Relaxed structures: Y8Te3

Hydrostatic pressure was applied to Y8Te3. The atoms and the lattice relaxed at each pressure.

Y8Te3 (R-3m), at 2 GPa, relaxed in r2SCAN (VASP):
{"group": "R-3m", "cell": {"a": 3.908, "c": 77.698}, "sites": [["Te", "3a", 0, 0, 0], ["Te", "6c", 0, 0, 0.2818], ["Y", "6c", 0, 0, 0.0783], ["Y", "6c", 0, 0, 0.1842], ["Y", "6c", 0, 0, 0.3593], ["Y", "6c", 0, 0, 0.4469]]}

Y8Te3 (R-3m), at 2 GPa, relaxed in PBEsol (Quantum ESPRESSO):
{"group": "R-3m", "cell": {"a": 3.812, "c": 76.972}, "sites": [["Te", "3a", 0, 0, 0], ["Te", "6c", 0, 0, 0.281], ["Y", "6c", 0, 0, 0.0791], ["Y", "6c", 0, 0, 0.184], ["Y", "6c", 0, 0, 0.3596], ["Y", "6c", 0, 0, 0.4474]]}

Y8Te3 (R-3m), at 4 GPa, relaxed in r2SCAN (VASP):
{"group": "R-3m", "cell": {"a": 3.858, "c": 76.834}, "sites": [["Te", "3a", 0, 0, 0], ["Te", "6c", 0, 0, 0.2812], ["Y", "6c", 0, 0, 0.0791], ["Y", "6c", 0, 0, 0.184], ["Y", "6c", 0, 0, 0.3595], ["Y", "6c", 0, 0, 0.4474]]}

Y8Te3 (R-3m), at 4 GPa, relaxed in PBEsol (Quantum ESPRESSO):
{"group": "R-3m", "cell": {"a": 3.762, "c": 76.306}, "sites": [["Te", "3a", 0, 0, 0], ["Te", "6c", 0, 0, 0.2805], ["Y", "6c", 0, 0, 0.0799], ["Y", "6c", 0, 0, 0.1839], ["Y", "6c", 0, 0, 0.3598], ["Y", "6c", 0, 0, 0.4479]]}

Y8Te3 (R-3m), at 8 GPa, relaxed in r2SCAN (VASP):
{"group": "R-3m", "cell": {"a": 3.771, "c": 75.459}, "sites": [["Te", "3a", 0, 0, 0], ["Te", "6c", 0, 0, 0.2802], ["Y", "6c", 0, 0, 0.0804], ["Y", "6c", 0, 0, 0.1837], ["Y", "6c", 0, 0, 0.36], ["Y", "6c", 0, 0, 0.4484]]}

Y8Te3 (R-3m), at 8 GPa, relaxed in PBEsol (Quantum ESPRESSO):
{"group": "R-3m", "cell": {"a": 3.678, "c": 75.225}, "sites": [["Te", "3a", 0, 0, 0], ["Te", "6c", 0, 0, 0.2796], ["Y", "6c", 0, 0, 0.0811], ["Y", "6c", 0, 0, 0.1837], ["Y", "6c", 0, 0, 0.3602], ["Y", "6c", 0, 0, 0.4487]]}
